Relaxed point defects in InS (I4/mmm)

Each is one defect in a periodic cell, named by the atoms that it adds and removes. Nearby atoms may have rearranged, and its site needn't be the most stable one. Unless it was free, the lattice is the bulk crystal's, which may come from another functional.

Cd in place of one In atom (CdIn23S24, charge -1), relaxed in r2SCAN:
48
Lattice="7.9621 -7.9621 0 0 0 -11.2717 9.9527 1.9905 -5.6359" pbc="T T T"
Cd 9.949 1.655 -15.567
In 13.914 -2.251 -15.539
S 15.894 -3.983 -15.157
S 11.985 -0.078 -15.148
S 13.925 -5.951 -13.02
S 9.995 -5.902 -13.042
S 5.949 -1.989 -13.001
S 9.944 -1.973 -13.015
In 7.95 -3.676 -12.643
In 11.929 -3.694 -12.642
In 3.97 0.308 -12.641
In 7.985 0.329 -12.643
In 7.958 -4.34 -9.926
In 11.951 -4.282 -9.905
In 15.938 -4.297 -9.913
In 3.94 -0.333 -9.927
In 7.954 -0.321 -9.926
In 11.962 -0.323 -9.928
S 9.984 -5.98 -9.531
S 13.946 -5.99 -9.529
S 5.959 -2.017 -9.546
S 9.961 -2.013 -9.525
S 7.962 -7.937 -7.356
S 3.986 -3.975 -7.358
S 7.955 -3.966 -7.403
S 11.945 -3.958 -7.377
S 3.967 0.026 -7.398
S 7.925 -0.002 -7.404
In 5.972 -5.668 -6.996
In 9.947 -5.669 -7.009
In 13.947 -5.647 -7.001
In 1.964 -1.666 -7.005
In 5.944 -1.704 -7.014
In 9.953 -1.643 -7
In 9.945 -6.287 -4.276
In 13.977 -6.284 -4.279
In 6.004 -2.253 -4.266
In 9.965 -2.272 -4.28
S 3.999 -3.992 -3.923
S 7.98 -3.986 -3.902
S 11.956 -3.983 -3.904
S 7.911 -0.075 -3.877
S 3.997 -0.012 -3.9
S 0.004 0 -3.85
S 5.938 -5.902 -1.769
S 2.016 -1.991 -1.773
In 3.996 -3.72 -1.379
In 7.971 -7.64 -1.3

Cd in place of one In atom (CdIn23S24, charge +1), loosely relaxed in r2SCAN:
48
Lattice="7.9621 -7.9621 0 0 0 -11.2717 9.9527 1.9905 -5.6359" pbc="T T T"
In 13.852 -2.164 -15.499
Cd 9.899 1.863 -15.424
S 15.927 -3.99 -15.207
S 11.94 -0.025 -15.224
S 9.925 -6.013 -12.978
S 13.935 -5.948 -13.011
S 5.962 -2.002 -12.978
S 9.956 -1.976 -12.994
In 7.991 -3.749 -12.656
In 11.949 -3.737 -12.662
In 4.03 0.228 -12.654
In 7.99 0.268 -12.663
In 7.953 -4.21 -9.9
In 11.92 -4.219 -9.89
In 15.885 -4.171 -9.888
In 3.957 -0.242 -9.905
In 7.95 -0.239 -9.913
In 11.909 -0.203 -9.9
S 9.941 -6.014 -9.569
S 13.944 -2.005 -9.562
S 13.935 -5.957 -9.544
S 5.999 -2.004 -9.547
S 9.951 -1.996 -9.546
S 7.965 -3.983 -7.373
S 11.914 -3.971 -7.365
S 3.973 -0.005 -7.379
S 7.981 0.046 -7.361
S 11.914 0.026 -7.351
S 3.987 -3.956 -7.339
S 7.968 -7.949 -7.244
In 6.02 -5.776 -7.03
In 13.927 -5.75 -7.021
In 9.952 -5.749 -7.024
In 1.998 -1.771 -7.043
In 5.961 -1.775 -7.027
In 9.956 -1.792 -7.021
In 9.949 -6.226 -4.26
In 13.93 -6.202 -4.259
In 6.011 -2.188 -4.234
In 9.935 -2.188 -4.249
S 0.008 -0.002 -4.004
S 7.971 -3.989 -3.907
S 11.948 -3.968 -3.917
S 3.99 -0.02 -3.905
S 7.959 -0.005 -3.934
S 5.994 -5.979 -1.694
In 8.007 -7.847 -1.521
In 4.059 -3.8 -1.41

Cd in place of one In atom (CdIn23S24, charge +3), loosely relaxed in r2SCAN:
48
Lattice="7.9621 -7.9621 0 0 0 -11.2717 9.9527 1.9905 -5.6359" pbc="T T T"
In 13.922 -2.445 -15.54
Cd 9.19 1.797 -15.116
S 10.041 -5.927 -13.116
S 13.984 -5.94 -13.06
S 10.183 -1.855 -13.137
S 5.949 -2.03 -12.963
In 11.895 -3.799 -12.686
In 4.014 0.32 -12.679
S 9.955 1.917 -12.74
In 7.925 -3.751 -12.624
In 7.841 0.216 -12.505
S 1.41 0.053 -10.55
In 4.478 -0.126 -9.99
In 16.089 -4.265 -9.866
In 7.972 -4.113 -9.872
In 12.225 -4.146 -9.944
In 12.02 -0.387 -9.794
In 8.176 -0.268 -9.778
S 9.872 -6.073 -9.718
S 14.025 -6.029 -9.472
S 6.032 -5.903 -9.501
S 10.006 -2.1 -9.493
S 6.166 -1.99 -9.455
S 13.985 -2.119 -9.383
S 3.734 -0.246 -7.577
S 11.835 -4.176 -7.454
S 3.913 -3.913 -7.446
S 8.034 -4.028 -7.342
S 11.917 0.008 -7.301
S 8.151 0.098 -7.242
In 9.871 -5.915 -7.055
In 5.923 -5.618 -6.952
In 13.959 -5.65 -6.958
In 5.823 -1.812 -6.977
In 9.94 -1.803 -6.987
In 1.841 -1.837 -6.821
In 13.827 -6.423 -4.289
In 10.049 -6.308 -4.338
In 9.947 -2.389 -4.307
In 5.989 -2.304 -4.235
S 0.09 -0.054 -3.984
S 11.986 -4.087 -3.943
S 7.976 -4.011 -3.858
S 3.978 -0.146 -3.896
S 7.801 -0.23 -3.786
S 6.099 -6.05 -1.644
In 8.028 -7.773 -1.535
In 3.971 -3.583 -1.261

Cd in place of one In atom (CdIn23S24, charge +2, atomic moments summing to 0.7 μB), loosely relaxed in r2SCAN:
48
Lattice="7.9621 -7.9621 0 0 0 -11.2717 9.9527 1.9905 -5.6359" pbc="T T T"
In 13.839 -2.145 -15.5
Cd 9.907 1.899 -15.361
S 11.932 0.001 -15.231
S 9.869 -6.049 -12.958
S 13.941 -5.972 -12.983
S 5.967 -1.98 -12.974
S 9.964 -1.992 -12.976
In 8.037 -3.818 -12.674
In 12.021 -3.777 -12.666
In 4.064 0.166 -12.668
In 8.042 0.193 -12.681
In 11.876 -4.173 -9.882
In 15.871 -4.152 -9.888
In 7.905 -4.133 -9.878
In 3.916 -0.171 -9.882
In 7.919 -0.172 -9.895
In 11.903 -0.189 -9.897
S 5.993 -5.986 -9.583
S 9.911 -6.018 -9.587
S 13.936 -5.975 -9.561
S 5.999 -1.985 -9.551
S 9.957 -2.01 -9.56
S 7.963 -3.969 -7.353
S 11.924 -3.987 -7.357
S 3.98 0.014 -7.359
S 4.004 -3.954 -7.347
S 15.971 -4.03 -7.321
S 11.873 0.045 -7.34
S 8.022 0.067 -7.338
S 7.975 -7.955 -7.197
In 6.035 -5.802 -7.038
In 9.984 -5.812 -7.044
In 13.959 -5.829 -7.039
In 9.999 -1.869 -7.037
In 2.006 -1.794 -7.045
In 5.993 -1.834 -7.031
In 9.904 -6.151 -4.254
In 13.886 -6.134 -4.235
In 5.95 -2.14 -4.223
In 9.882 -2.123 -4.228
S 7.957 -7.956 -4.08
S 7.992 0.019 -3.961
S 3.983 -3.984 -3.904
S 7.967 -3.972 -3.924
S 11.951 -3.989 -3.915
S 3.988 0.006 -3.92
In 7.989 -7.894 -1.628
In 4.078 -3.816 -1.395

One In vacancy (In23S24, charge +1), relaxed in r2SCAN:
47
Lattice="7.9621 -7.9621 0 0 0 -11.2717 9.9527 1.9905 -5.6359" pbc="T T T"
In 13.464 -1.944 -15.569
S 11.886 0.022 -15.16
S 16.548 -4.683 -14.834
S 9.815 -6.098 -12.971
S 13.875 -5.933 -13.033
S 9.895 -1.978 -12.953
S 5.939 -2.049 -12.898
In 7.952 0.349 -12.674
In 7.958 -3.736 -12.603
In 11.94 -3.692 -12.619
In 3.993 0.274 -12.63
In 7.938 -0.297 -9.957
In 8.076 -4.476 -9.913
In 11.985 -4.197 -9.872
In 3.929 -0.233 -9.895
In 11.881 -0.216 -9.889
In 15.856 -4.192 -9.844
S 10.126 -5.965 -9.514
S 13.95 -5.935 -9.491
S 9.969 -1.973 -9.531
S 5.995 -1.942 -9.499
S 7.686 -7.68 -7.683
S 4.018 -3.984 -7.45
S 7.995 -3.949 -7.43
S 3.983 0.029 -7.36
S 8.094 0.171 -7.392
S 12.003 -3.885 -7.332
In 13.936 -5.683 -6.96
In 10.035 -5.647 -7.007
In 2.187 -1.864 -7.032
In 5.955 -1.736 -6.989
In 9.95 -1.727 -6.982
In 6.031 -5.572 -6.895
S 7.979 -7.929 -4.319
In 13.964 -6.33 -4.254
In 9.972 -6.187 -4.28
In 9.808 -2.171 -4.221
In 6.074 -2.132 -4.188
S 7.919 -4.015 -3.874
S 3.981 -3.939 -3.888
S 11.83 -3.943 -3.859
S 7.83 -0.164 -3.873
S 3.948 -0.035 -3.893
In 7.974 -7.918 -1.832
S 1.866 -1.86 -1.7
S 6.081 -6.052 -1.64
In 4.077 -3.798 -1.376

One In vacancy (In23S24, atomic moments summing to 0.6 μB), relaxed in r2SCAN:
47
Lattice="7.9621 -7.9621 0 0 0 -11.2717 9.9527 1.9905 -5.6359" pbc="T T T"
In 13.508 -1.949 -15.596
S 11.887 0.006 -15.171
S 16.553 -4.683 -14.776
S 13.941 -2.01 -13.093
S 9.948 -5.95 -13.007
S 13.887 -5.944 -13.037
S 9.882 -1.983 -12.975
S 5.931 -2.05 -12.944
In 11.876 -3.772 -12.658
In 3.986 0.275 -12.651
In 7.965 0.327 -12.689
In 7.932 -3.733 -12.616
In 8.082 -4.471 -9.911
In 12.01 -4.173 -9.89
In 3.917 -0.256 -9.918
In 7.916 -0.281 -9.947
In 11.883 -0.219 -9.888
In 15.926 -4.242 -9.834
S 5.959 -1.965 -9.551
S 10.13 -5.958 -9.528
S 13.963 -5.936 -9.505
S 9.952 -1.969 -9.549
S 7.719 -7.707 -7.672
S 7.992 -3.945 -7.429
S 3.984 0.025 -7.383
S 7.982 0.08 -7.398
S 11.986 -3.904 -7.341
In 10.021 -5.674 -7.012
In 13.956 -5.673 -6.973
In 2.191 -1.866 -7.041
In 6.01 -1.703 -7.029
In 9.954 -1.682 -7.007
In 5.994 -5.545 -6.877
In 13.958 -6.33 -4.262
In 9.929 -6.19 -4.272
In 9.823 -2.171 -4.248
In 6.042 -2.147 -4.238
S 7.982 -7.934 -4.007
S 3.954 -3.939 -3.955
S 7.93 -4.012 -3.893
S 11.854 -3.933 -3.91
S 7.827 -0.164 -3.89
S 3.943 -0.027 -3.914
S 5.958 -5.907 -1.668
S 1.965 -1.937 -1.716
In 8.032 -7.848 -1.405
In 4.078 -3.835 -1.42

S in place of one In atom (In23S25, charge +2, atomic moments summing to 0.7 μB), relaxed in r2SCAN:
48
Lattice="7.9621 -7.9621 0 0 0 -11.2717 9.9527 1.9905 -5.6359" pbc="T T T"
In 13.874 -2.099 -15.383
S 15.763 -3.876 -15.162
S 12.114 -0.182 -15.158
S 8.1 0.15 -15.138
S 9.582 1.553 -15.039
S 6.079 -1.92 -13.08
S 9.811 -6.103 -13.008
S 13.923 -5.971 -12.976
S 9.965 -1.97 -12.994
S 9.868 1.869 -13.047
In 8.025 -3.755 -12.636
In 11.97 -3.636 -12.565
In 3.935 0.279 -12.633
In 7.71 0.123 -12.519
S 9.95 1.947 -9.979
In 7.928 -4.363 -9.915
In 11.857 -4.379 -9.886
In 15.857 -4.26 -9.908
In 3.953 -0.297 -9.897
In 11.921 -0.243 -9.876
In 8.016 -0.32 -9.832
S 9.928 -6.054 -9.498
S 13.934 -5.992 -9.533
S 6.023 -1.984 -9.47
S 9.991 -1.998 -9.514
S 7.98 -3.957 -7.388
S 11.99 -3.919 -7.378
S 4.01 0.032 -7.359
S 16.05 -4.116 -7.345
S 8.101 0.125 -7.314
S 11.81 0.131 -7.325
S 4.006 -3.932 -7.164
In 5.988 -5.674 -7.014
In 13.957 -5.729 -7.014
In 10.018 -5.604 -7.014
In 2.13 -1.824 -7.023
In 9.989 -1.804 -6.982
In 5.967 -1.678 -6.971
In 9.965 -6.259 -4.312
In 5.96 -2.382 -4.287
In 13.8 -6.078 -4.229
In 9.983 -2.281 -4.231
S 7.982 -4.027 -3.899
S 3.974 -0.006 -3.896
S 4.002 -3.97 -3.806
S 11.978 -3.992 -3.823
In 7.977 -7.903 -1.847
In 4.021 -3.724 -1.288

One interstitial In atom (In25S24, atomic moments summing to 0.7 μB), loosely relaxed in r2SCAN:
49
Lattice="7.9621 -7.9621 0 0 0 -11.2717 9.9527 1.9905 -5.6359" pbc="T T T"
In 10.022 1.881 -15.553
In 14.03 -2.216 -15.535
S 17.897 -5.958 -13.016
S 13.9 -5.909 -12.995
S 13.922 -1.999 -12.996
S 9.942 -5.957 -12.949
S 9.917 -1.976 -12.883
S 5.974 -2.023 -12.831
In 11.83 -3.895 -12.67
In 7.931 0.224 -12.654
In 7.95 -3.785 -12.644
In 3.928 0.244 -12.625
In 8 -4.205 -9.9
In 12.004 -4.207 -9.913
In 15.972 -4.084 -9.867
In 7.974 -0.191 -9.911
In 4.093 -0.083 -9.869
In 11.863 -0.105 -9.895
S 9.956 -1.944 -9.71
S 9.998 -6.034 -9.551
S 13.94 -5.963 -9.599
S 6.017 -1.995 -9.637
S 5.988 -5.984 -9.542
S 2.017 -1.97 -9.549
S 13.84 -2.049 -9.545
S 11.942 -4.023 -7.376
S 7.984 0.179 -7.429
S 7.972 -4.11 -7.349
S 15.897 -3.98 -7.338
S 3.964 -0.018 -7.289
In 5.587 -1.981 -7.17
In 10.404 -1.938 -7.239
In 5.911 -5.864 -7.002
In 14.032 -5.882 -7.044
In 9.956 -5.827 -7.011
In 1.898 -1.759 -7.01
In 7.981 -1.973 -5.669
In 13.933 -6.109 -4.265
In 9.863 -6.048 -4.233
In 10.336 -2.001 -4.077
S 11.981 -3.963 -3.976
In 5.533 -2.035 -4.038
S 8.002 -7.94 -3.944
S 7.947 -4.108 -3.867
S 3.972 0.056 -3.886
S 7.951 0.11 -3.94
S 2.078 -1.928 -1.721
In 7.916 -7.843 -1.415
In 4.071 -3.857 -1.377
